Relaxed point defects in AcInO3 (R3c)

Each is one defect in a periodic cell, named by the atoms that it adds and removes. Nearby atoms may have rearranged, and its site needn't be the most stable one. Unless it was free, the lattice is the bulk crystal's, which may come from another functional.

One O vacancy (Ac12In12O35), relaxed in r2SCAN:
59
Lattice="2.9854 -1.7236 9.5118 2.9854 8.6181 -4.7559 -2.9854 22.4072 -9.5118" pbc="T T T"
O -0.447 25.755 -10.495
O 0.369 19.198 -8.372
O 1.12 22.073 -8.385
Ac -0.113 24.236 -8.408
O 1.144 26.446 -8.052
O -1.899 21.336 -7.978
In -0.026 20.905 -6.919
O -1.143 15.021 -6.072
O 1.85 20.152 -6.054
O 1.726 14.121 -5.962
Ac 0.091 17.256 -5.831
O 1.881 24.537 -5.768
O -1.131 19.418 -5.722
O 2.54 27.466 -5.688
O 2.681 17.063 -5.597
In -0.042 23.878 -4.901
In 2.942 8.65 -4.688
In 0.004 13.846 -4.669
In 3 18.999 -4.646
O 0.448 15.718 -3.728
Ac 2.861 25.913 -3.579
O 1.18 18.591 -3.529
O 1.209 8.331 -3.417
Ac -0.061 10.492 -3.433
Ac 2.973 15.635 -3.429
Ac -0.097 20.653 -3.445
O 1.143 22.889 -3.343
O 1.119 12.778 -3.188
In -0.022 6.89 -2.333
In 2.973 12.093 -2.347
In -0.004 17.237 -2.302
In 2.996 22.413 -2.326
O 1.806 6.248 -1.415
Ac -0.012 3.373 -1.299
O 1.849 16.685 -1.316
Ac 2.839 8.54 -1.177
O 1.734 10.705 -1.199
O 1.809 21.067 -1.068
Ac 0.134 13.76 -1.022
Ac 3.068 18.93 -1.007
O 2.701 13.617 -0.827
In 2.964 5.195 0.045
In 2.998 15.578 0.121
O 0.318 1.992 0.899
O 3.302 7.119 0.963
O 0.499 12.23 1.066
O 4.209 9.97 1.248
O 1.143 15.172 1.182
O 1.251 4.887 1.336
Ac 3.031 12.16 1.31
O 1.142 9.277 1.545
O 4.126 14.485 1.559
In 2.972 8.626 2.45
O 1.825 2.778 3.294
O 4.814 7.98 3.337
Ac 2.939 5.041 3.6
O 1.772 7.263 3.646
O 2.646 10.189 3.904
O 3.272 3.571 5.726
